Relaxed surfaces of S2InGaSe (R-3m)

Miller indices refer to the conventional cell with roughly a = 3.8 Å, c = 54.7 Å. A slab's termination, or an adsorbate's site, needn't be the most stable one. Unless it was free, the lattice is the bulk crystal's, which may come from another functional.

A (0001) slab (2 Ga, 2 In, 4 S and 2 Se atoms), relaxed in r2SCAN+rVV10:
10
Lattice="3.7966 0 0 -1.8983 3.288 0 0 0 29.4265" pbc="T T F"
Se 0 0 7.004
Ga 0 2.192 8.117
S 0 2.192 10.306
In 1.898 1.096 11.952
S 0 0 13.185
S 1.898 1.096 16.241
In 0 0 17.474
S 0 2.192 19.121
Ga 0 2.192 21.309
Se 1.898 1.096 22.422

A (0001) slab (2 Ga, 2 In, 4 S and 2 Se atoms), relaxed in r2SCAN+rVV10:
10
Lattice="3.7966 0 0 -1.8983 3.288 0 0 0 29.6739" pbc="T T F"
S 0 0 6.993
In 0 2.192 8.229
S 1.898 1.096 9.876
Ga 1.898 1.096 12.064
Se 0 0 13.177
Se 1.898 1.096 16.497
Ga 0 0 17.609
S 0 0 19.798
In 0 2.192 21.445
S 1.898 1.096 22.681

A (0001) slab (4 Ga, 4 In, 8 S and 4 Se atoms), relaxed in r2SCAN+rVV10 with the first 10 atoms held:
20
Lattice="3.7966 0 0 -1.8983 3.288 0 0 0 47.6425" pbc="T T F"
S 1.898 1.096 16.154
In 0 0 17.357
S 0 2.192 18.981
Ga 0 2.192 21.16
Se 1.898 1.096 22.257
Se 0 2.192 25.386
Ga 1.898 1.096 26.483
S 1.898 1.096 28.662
In 0 0 30.286
S 0 2.192 31.488
Se 0 0 6.909
Ga 0 2.192 8.023
S 0 2.192 10.212
In 1.898 1.096 11.859
S 0 0 13.092
S 0 0 34.55
In 0 2.192 35.783
S 1.898 1.096 37.431
Ga 1.898 1.096 39.619
Se 0 0 40.733

A (0001) slab (4 Ga, 4 In, 8 S and 4 Se atoms), relaxed in r2SCAN+rVV10 with the first 10 atoms held:
20
Lattice="3.7966 0 0 -1.8983 3.288 0 0 0 47.8899" pbc="T T F"
Se 1.898 1.096 16.402
Ga 0 0 17.498
S 0 0 19.677
In 0 2.192 21.301
S 1.898 1.096 22.504
S 0 2.192 25.386
In 1.898 1.096 26.589
S 0 0 28.212
Ga 0 0 30.391
Se 0 2.192 31.488
S 0 0 6.908
In 0 2.192 8.143
S 1.898 1.096 9.789
Ga 1.898 1.096 11.977
Se 0 0 13.09
Se 0 0 34.8
Ga 0 2.192 35.912
S 0 2.192 38.1
In 1.898 1.096 39.747
S 0 0 40.981
